Relaxed crystal structures

FePd8 (Immm), relaxed in r2SCAN:
{"group": "Immm", "cell": {"a": 2.764, "b": 8.266, "c": 11.582}, "sites": [["Fe", "2a", 0, 0, 0], ["Pd", "4g", 0, 0.3308, 0], ["Pd", "4i", 0, 0, 0.3325], ["Pd", "8l", 0, 0.3374, 0.3385]]}

FePd2 (P-3m1), relaxed in r2SCAN:
{"group": "P-3m1", "cell": {"a": 2.747, "c": 6.517}, "sites": [["Fe", "1a", 0, 0, 0], ["Pd", "2d", "1/3", "2/3", 0.3187]]}

Fe2Pd3 (R-3m), relaxed in r2SCAN:
{"group": "R-3m", "cell": {"a": 2.732, "c": 32.522}, "sites": [["Pd", "3a", 0, 0, 0], ["Pd", "6c", 0, 0, 0.2032], ["Fe", "6c", 0, 0, 0.3996]]}

FePd4 (C2/m), relaxed in r2SCAN:
{"group": "C2/m", "cell": {"a": 14.084, "b": 2.763, "c": 11.607, "beta": 105.12}, "sites": [["Fe", "2a", 0, 0, 0], ["Fe", "4i", 0.607, 0, 0.2046], ["Pd", "4i", 0.1993, 0, 0.395], ["Pd", "4i", 0.465, 0, 0.6029], ["Pd", "4i", 0.0547, 0, 0.8051], ["Pd", "4i", 0.658, 0, 0.0021], ["Pd", "4i", 0.2665, 0, 0.1957], ["Pd", "4i", 0.8678, 0, 0.3978]]}

FePd2 (P63/mmc), relaxed in r2SCAN:
{"group": "P6_3/mmc", "cell": {"a": 2.735, "c": 13.114}, "sites": [["Fe", "2b", 0, 0, 0.25], ["Pd", "4f", "1/3", "2/3", 0.0903]]}

FePd2 (I4/mmm), relaxed in r2SCAN:
{"group": "I4/mmm", "cell": {"a": 2.745, "c": 11.269}, "sites": [["Fe", "2a", 0, 0, 0], ["Pd", "4e", 0, 0, 0.3418]]}
